Relaxed structures: P63/mmc Re(10-10) on R-3m Sr2NBr(10-14)

6 cells of Re(10-10) on 2 of Sr2NBr(10-14), with [1-210] along [1-210]; the film is strained by −3.6% and −4.9% in the plane and +3.2% along its normal. The learned potential PET-MAD placed the film on the substrate, for up to three pairs of terminations. DFT then relaxed up to 6 Å on each side of the interface, with the rest of the substrate held and the rest of the film rigid, and the same atoms of each slab alone.

The interface (14 Br, 14 N, 60 Re and 28 Sr atoms), relaxed in r2SCAN+rVV10:
116
Lattice="7.8461 0 0 0 8.5768 0 0 0 44.8" pbc="T T F"
Br 3.918 2.003 7.096
Br 7.841 2.003 7.096
Sr 1.963 4.688 7.12
Sr 5.886 4.688 7.12
N 3.92 6.227 7.53
N 7.843 6.227 7.53
Sr 1.958 8.01 7.566
Sr 5.881 8.01 7.566
Sr 3.919 6.427 10.002
Sr 7.842 6.427 10.002
Br 1.96 3.846 10.179
Br 5.883 3.846 10.179
N 1.958 8.18 10.191
N 5.882 8.18 10.191
Sr 0.001 1.31 10.407
Sr 3.924 1.31 10.407
Sr 1.962 8.246 12.814
Sr 5.885 8.246 12.814
N 0 1.399 13.072
N 3.923 1.399 13.072
Br 0 5.688 13.072
Br 3.923 5.688 13.072
Sr 1.962 3.128 13.33
Sr 5.885 3.128 13.33
Sr 0 1.464 15.699
Sr 3.923 1.464 15.699
N 1.962 3.193 15.957
N 5.885 3.193 15.957
Br 1.962 7.482 15.957
Br 5.885 7.482 15.957
Sr 0 4.923 16.215
Sr 3.923 4.923 16.215
Sr 1.962 3.259 18.584
Sr 5.885 3.259 18.584
Br 0 0.7 18.841
Br 3.923 0.7 18.841
N 0 4.988 18.841
N 3.923 4.988 18.841
Sr 1.962 6.717 19.099
Sr 5.885 6.717 19.099
Sr 3.94 5.053 21.422
Sr 7.827 5.053 21.421
Br 1.96 2.414 21.641
Br 5.883 2.379 21.729
N 1.96 6.772 21.738
N 5.883 6.827 21.72
Sr 0.002 8.428 22.064
Sr 3.917 8.428 22.064
Br 4.002 4.276 24.316
Br 7.76 4.277 24.315
Sr 1.958 6.582 24.486
Sr 1.958 2.042 24.723
N 0.209 0.006 24.818
N 3.706 0.006 24.818
Sr 5.881 6.768 24.794
Sr 5.881 1.807 24.957
Re 0.481 8.545 26.699
Re 3.432 8.546 26.698
Re 0.652 4.244 27.2
Re 3.26 4.244 27.2
Re 5.879 4.261 27.387
Re 5.88 8.534 27.514
Re 1.956 1.901 27.923
Re 1.956 6.586 27.876
Re 4.532 2.12 28.036
Re 7.226 2.12 28.036
Re 4.531 6.395 28.033
Re 7.227 6.394 28.033
Re 1.956 4.252 29.448
Re 1.955 8.53 29.555
Re 4.564 4.251 29.669
Re 7.193 4.251 29.67
Re 4.529 8.54 29.736
Re 7.229 8.54 29.736
Re 0.66 2.138 30.49
Re 3.251 2.137 30.489
Re 5.879 2.107 30.532
Re 0.661 6.362 30.484
Re 3.25 6.362 30.484
Re 5.879 6.4 30.532
Re 0.652 4.252 32.099
Re 3.258 4.252 32.098
Re 5.878 4.251 32.106
Re 0.65 8.539 32.116
Re 3.261 8.539 32.116
Re 5.878 8.54 32.12
Re 1.956 2.107 32.983
Re 4.571 2.107 32.983
Re 7.186 2.107 32.983
Re 1.956 6.396 32.983
Re 4.571 6.396 32.983
Re 7.186 6.396 32.983
Re 1.954 4.251 34.589
Re 4.569 4.251 34.589
Re 7.185 4.251 34.589
Re 1.954 8.539 34.589
Re 4.569 8.539 34.589
Re 7.185 8.539 34.589
Re 0.646 2.106 35.459
Re 3.262 2.106 35.459
Re 5.877 2.106 35.459
Re 0.646 6.395 35.459
Re 3.262 6.395 35.459
Re 5.877 6.395 35.459
Re 0.647 4.25 37.054
Re 3.263 4.25 37.054
Re 5.878 4.25 37.054
Re 0.647 8.538 37.054
Re 3.263 8.538 37.054
Re 5.878 8.538 37.054
Re 1.957 2.106 37.792
Re 4.572 2.106 37.792
Re 7.187 2.106 37.792
Re 1.957 6.394 37.792
Re 4.572 6.394 37.792
Re 7.187 6.394 37.792

The slab of R-3m Sr2NBr(10-14) alone (14 Br, 14 N and 28 Sr atoms), relaxed in r2SCAN+rVV10:
56
Lattice="7.8461 0 0 0 8.5768 0 0 0 32" pbc="T T F"
Br 3.918 2.003 7.138
Br 7.841 2.003 7.138
Sr 1.963 4.688 7.162
Sr 5.886 4.688 7.162
N 3.92 6.227 7.571
N 7.843 6.227 7.571
Sr 1.958 8.01 7.608
Sr 5.881 8.01 7.608
Sr 3.919 6.427 10.043
Sr 7.842 6.427 10.043
Br 1.96 3.846 10.221
Br 5.883 3.846 10.221
N 1.958 8.18 10.232
N 5.882 8.18 10.232
Sr 0.001 1.31 10.449
Sr 3.924 1.31 10.449
Sr 1.962 8.246 12.855
Sr 5.885 8.246 12.855
N 0 1.399 13.113
N 3.923 1.399 13.113
Br 0 5.688 13.113
Br 3.923 5.688 13.113
Sr 1.962 3.128 13.371
Sr 5.885 3.128 13.371
Sr 0 1.464 15.74
Sr 3.923 1.464 15.74
N 1.962 3.193 15.998
N 5.885 3.193 15.998
Br 1.962 7.482 15.998
Br 5.885 7.482 15.998
Sr 0 4.923 16.256
Sr 3.923 4.923 16.256
Sr 1.962 3.259 18.625
Sr 5.885 3.259 18.625
Br 0 0.7 18.883
Br 3.923 0.7 18.883
N 0 4.988 18.883
N 3.923 4.988 18.883
Sr 1.962 6.717 19.141
Sr 5.885 6.717 19.141
Sr 0 5.071 21.544
Sr 3.923 5.071 21.544
Br 1.96 2.536 21.785
Br 5.883 2.536 21.785
N 1.96 6.774 21.768
N 5.884 6.774 21.768
Sr 3.922 8.532 21.941
Sr 7.845 8.532 21.941
N 3.921 0.143 24.401
N 7.844 0.143 24.401
Sr 1.96 6.949 24.375
Sr 5.883 6.949 24.375
Sr 1.959 1.698 24.805
Sr 5.883 1.698 24.805
Br 3.921 4.372 24.872
Br 7.844 4.372 24.872

The strained slab of P63/mmc Re(10-10) alone (60 Re atoms), relaxed in r2SCAN+rVV10:
60
Lattice="7.8461 0 0 0 8.5768 0 0 0 24" pbc="T T F"
Re 0.643 4.264 6.692
Re 3.259 4.264 6.692
Re 5.874 4.264 6.692
Re 0.643 8.552 6.692
Re 3.259 8.552 6.692
Re 5.874 8.552 6.692
Re 1.951 2.12 7.495
Re 4.566 2.12 7.495
Re 7.182 2.12 7.495
Re 1.951 6.408 7.495
Re 4.566 6.408 7.495
Re 7.182 6.408 7.495
Re 1.951 4.264 9.061
Re 4.566 4.264 9.061
Re 7.182 4.264 9.061
Re 1.951 8.552 9.061
Re 4.566 8.552 9.061
Re 7.182 8.552 9.061
Re 0.643 2.12 9.954
Re 3.259 2.12 9.954
Re 5.874 2.12 9.954
Re 0.643 6.408 9.954
Re 3.259 6.408 9.954
Re 5.874 6.408 9.954
Re 0.643 4.264 11.547
Re 3.258 4.264 11.547
Re 5.873 4.264 11.547
Re 0.643 8.552 11.547
Re 3.258 8.552 11.547
Re 5.873 8.552 11.547
Re 1.951 2.12 12.43
Re 4.566 2.12 12.43
Re 7.182 2.12 12.43
Re 1.951 6.408 12.43
Re 4.566 6.408 12.43
Re 7.182 6.408 12.43
Re 1.949 4.263 14.036
Re 4.565 4.263 14.036
Re 7.18 4.263 14.036
Re 1.949 8.552 14.036
Re 4.565 8.552 14.036
Re 7.18 8.552 14.036
Re 0.642 2.119 14.906
Re 3.257 2.119 14.906
Re 5.873 2.119 14.906
Re 0.642 6.407 14.906
Re 3.257 6.407 14.906
Re 5.873 6.407 14.906
Re 0.643 4.262 16.501
Re 3.258 4.262 16.501
Re 5.874 4.262 16.501
Re 0.643 8.551 16.501
Re 3.258 8.551 16.501
Re 5.874 8.551 16.501
Re 1.952 2.118 17.239
Re 4.567 2.118 17.239
Re 7.183 2.118 17.239
Re 1.952 6.406 17.239
Re 4.567 6.406 17.239
Re 7.183 6.406 17.239
